Relaxed structures: P63/mmc Zn(0001) on Pm-3m ZrIr3(111)

13 cells of Zn(0001) on 3 of ZrIr3(111), with [7-5-20] along [1-21]; the film is strained by +1.9% and +1.9% in the plane and −4.4% along its normal. The learned potential PET-MAD placed the film on the substrate, for up to three pairs of terminations. DFT then relaxed up to 6 Å on each side of the interface, with the rest of the substrate held and the rest of the film rigid, and the same atoms of each slab alone.

The interface (Ir54Zn65Zr18), relaxed in r2SCAN+rVV10:
137
Lattice="0 9.6577 0 -8.3638 -4.8288 0 0 0 35.84" pbc="T T F"
Ir -8.361 -3.22 6.682
Ir -6.972 -0.81 6.682
Ir -4.183 -0.806 6.681
Zr -8.359 1.608 6.678
Ir -5.573 1.609 6.682
Zr -2.784 1.608 6.678
Ir -6.971 4.023 6.681
Ir -4.184 4.019 6.682
Ir -1.395 4.023 6.681
Zr -5.571 6.437 6.678
Ir -2.785 6.438 6.682
Ir -1.396 8.848 6.682
Ir -6.965 -4.018 8.893
Ir -5.577 -1.615 8.893
Zr -2.792 -1.607 8.877
Ir -6.973 0.807 8.893
Ir -4.177 0.811 8.893
Ir -1.397 0.807 8.893
Zr -5.58 3.222 8.877
Ir -2.789 3.213 8.893
Zr -0.005 3.222 8.877
Ir -4.185 5.636 8.893
Ir -1.389 5.639 8.893
Ir -0.001 8.042 8.893
Ir -6.97 -2.414 11.174
Ir -4.182 -2.414 11.174
Zr -5.576 0 11.174
Ir -2.788 0 11.174
Zr 0 0 11.174
Ir -6.97 2.414 11.174
Ir -4.182 2.414 11.174
Ir -1.394 2.414 11.174
Ir -5.576 4.829 11.174
Zr -2.788 4.829 11.174
Ir 0 4.829 11.174
Ir -1.394 7.243 11.174
Ir -8.356 -3.214 13.45
Ir -6.974 -0.807 13.45
Zr -2.785 1.607 13.424
Zr -5.573 6.437 13.428
Zr 0 6.436 13.425
Ir -4.179 -0.804 13.452
Ir -5.574 1.618 13.462
Ir -6.963 4.021 13.464
Ir -4.186 4.02 13.464
Ir -1.392 4.018 13.451
Ir -2.788 6.441 13.455
Ir -1.396 8.846 13.454
Ir -6.968 -4.017 15.72
Ir -5.581 -1.602 15.706
Ir -6.971 0.795 15.717
Ir -4.164 0.804 15.723
Ir -1.374 0.802 15.7
Ir -8.361 3.201 15.726
Ir -2.772 3.21 15.716
Ir -4.183 5.64 15.734
Ir -1.394 5.616 15.705
Zr -8.357 -1.612 15.757
Zr -5.569 3.216 15.791
Zr -2.782 8.045 15.771
Zr -5.554 0.04 17.871
Zr -8.33 4.782 17.872
Zr -2.83 4.814 17.873
Ir -6.915 -2.401 18.014
Ir -4.214 -2.369 17.993
Ir -2.727 0.017 17.974
Ir -6.983 2.371 18.038
Ir -4.142 2.413 18.046
Ir -1.391 2.355 18.003
Ir -0.038 4.846 18.011
Ir -5.59 4.855 18.043
Ir -1.406 7.179 17.992
Zn -0.002 3.194 20.041
Zn -6.634 -3.682 20.213
Zn -7.464 0.932 20.205
Zn -2.638 2.735 20.207
Zn -5.764 -1.368 20.277
Zn -3.517 -0.309 20.291
Zn -1.135 0.785 20.265
Zn -5.134 1.728 20.265
Zn -7.025 3.572 20.261
Zn -4.511 4.289 20.259
Zn -1.537 5.315 20.287
Zn -3.623 6.693 20.325
Zn -1.201 7.937 20.333
Zn -6.119 0.501 22.414
Zn -3.608 1.361 22.447
Zn -2.955 4.047 22.413
Zn -7.594 5.009 22.427
Zn -6.9 -2.102 22.459
Zn -4.275 -1.366 22.512
Zn -1.763 -0.493 22.515
Zn -1.099 2.153 22.451
Zn -8.089 2.404 22.46
Zn -5.551 3.19 22.476
Zn -0.317 4.663 22.455
Zn -4.963 5.768 22.461
Zn -2.264 6.562 22.517
Zn -6.421 -3.503 24.671
Zn -8.351 -1.646 24.671
Zn -5.777 -0.903 24.671
Zn -3.204 -0.16 24.671
Zn -0.63 0.582 24.671
Zn -7.707 0.954 24.671
Zn -5.134 1.697 24.671
Zn -2.561 2.44 24.671
Zn -7.064 3.554 24.671
Zn -4.491 4.297 24.671
Zn -1.917 5.04 24.671
Zn -3.847 6.897 24.671
Zn -1.274 7.64 24.671
Zn -6.848 -2.013 26.898
Zn -4.275 -1.27 26.898
Zn -1.701 -0.527 26.898
Zn -6.205 0.587 26.898
Zn -3.631 1.33 26.898
Zn -1.058 2.073 26.898
Zn -8.135 2.444 26.898
Zn -5.561 3.187 26.898
Zn -2.988 3.93 26.898
Zn -0.414 4.673 26.898
Zn -7.491 5.044 26.898
Zn -4.918 5.787 26.898
Zn -2.345 6.53 26.898
Zn -6.423 -3.498 29.214
Zn -8.353 -1.641 29.214
Zn -5.779 -0.898 29.214
Zn -3.206 -0.155 29.214
Zn -0.632 0.588 29.214
Zn -7.709 0.959 29.214
Zn -5.136 1.702 29.214
Zn -2.562 2.445 29.214
Zn -7.066 3.559 29.214
Zn -4.492 4.302 29.214
Zn -1.919 5.045 29.214
Zn -3.849 6.902 29.214
Zn -1.276 7.645 29.214

The strained slab of P63/mmc Zn(0001) alone (Zn65), relaxed in r2SCAN+rVV10:
65
Lattice="0 9.6577 0 -8.3638 -4.8288 0 0 0 22.4" pbc="T T F"
Zn -6.431 -3.509 6.596
Zn -8.361 -1.652 6.596
Zn -5.788 -0.909 6.596
Zn -3.214 -0.166 6.596
Zn -0.641 0.577 6.596
Zn -7.718 0.949 6.596
Zn -5.144 1.691 6.596
Zn -2.571 2.434 6.596
Zn -7.074 3.549 6.596
Zn -4.501 4.292 6.596
Zn -1.927 5.034 6.596
Zn -3.858 6.892 6.596
Zn -1.284 7.635 6.596
Zn -6.842 -2.036 8.94
Zn -4.268 -1.294 8.94
Zn -1.695 -0.551 8.94
Zn -6.198 0.564 8.94
Zn -3.625 1.307 8.94
Zn -1.051 2.05 8.94
Zn -8.128 2.421 8.94
Zn -5.555 3.164 8.94
Zn -2.981 3.907 8.94
Zn -0.408 4.65 8.94
Zn -7.485 5.021 8.94
Zn -4.912 5.764 8.94
Zn -2.338 6.507 8.94
Zn -6.422 -3.516 11.199
Zn -8.352 -1.659 11.199
Zn -5.778 -0.916 11.199
Zn -3.205 -0.173 11.199
Zn -0.631 0.57 11.199
Zn -7.708 0.941 11.199
Zn -5.135 1.684 11.199
Zn -2.561 2.427 11.199
Zn -7.065 3.541 11.199
Zn -4.492 4.284 11.199
Zn -1.918 5.027 11.199
Zn -3.848 6.884 11.199
Zn -1.275 7.627 11.199
Zn -6.849 -2.026 13.426
Zn -4.276 -1.283 13.426
Zn -1.702 -0.54 13.426
Zn -6.206 0.574 13.426
Zn -3.632 1.317 13.426
Zn -1.059 2.06 13.426
Zn -8.136 2.432 13.426
Zn -5.562 3.174 13.426
Zn -2.989 3.917 13.426
Zn -0.415 4.66 13.426
Zn -7.492 5.032 13.426
Zn -4.919 5.775 13.426
Zn -2.345 6.518 13.426
Zn -6.423 -3.511 15.742
Zn -8.353 -1.654 15.742
Zn -5.78 -0.911 15.742
Zn -3.206 -0.168 15.742
Zn -0.633 0.575 15.742
Zn -7.71 0.946 15.742
Zn -5.137 1.689 15.742
Zn -2.563 2.432 15.742
Zn -7.067 3.546 15.742
Zn -4.493 4.289 15.742
Zn -1.92 5.032 15.742
Zn -3.85 6.889 15.742
Zn -1.276 7.632 15.742
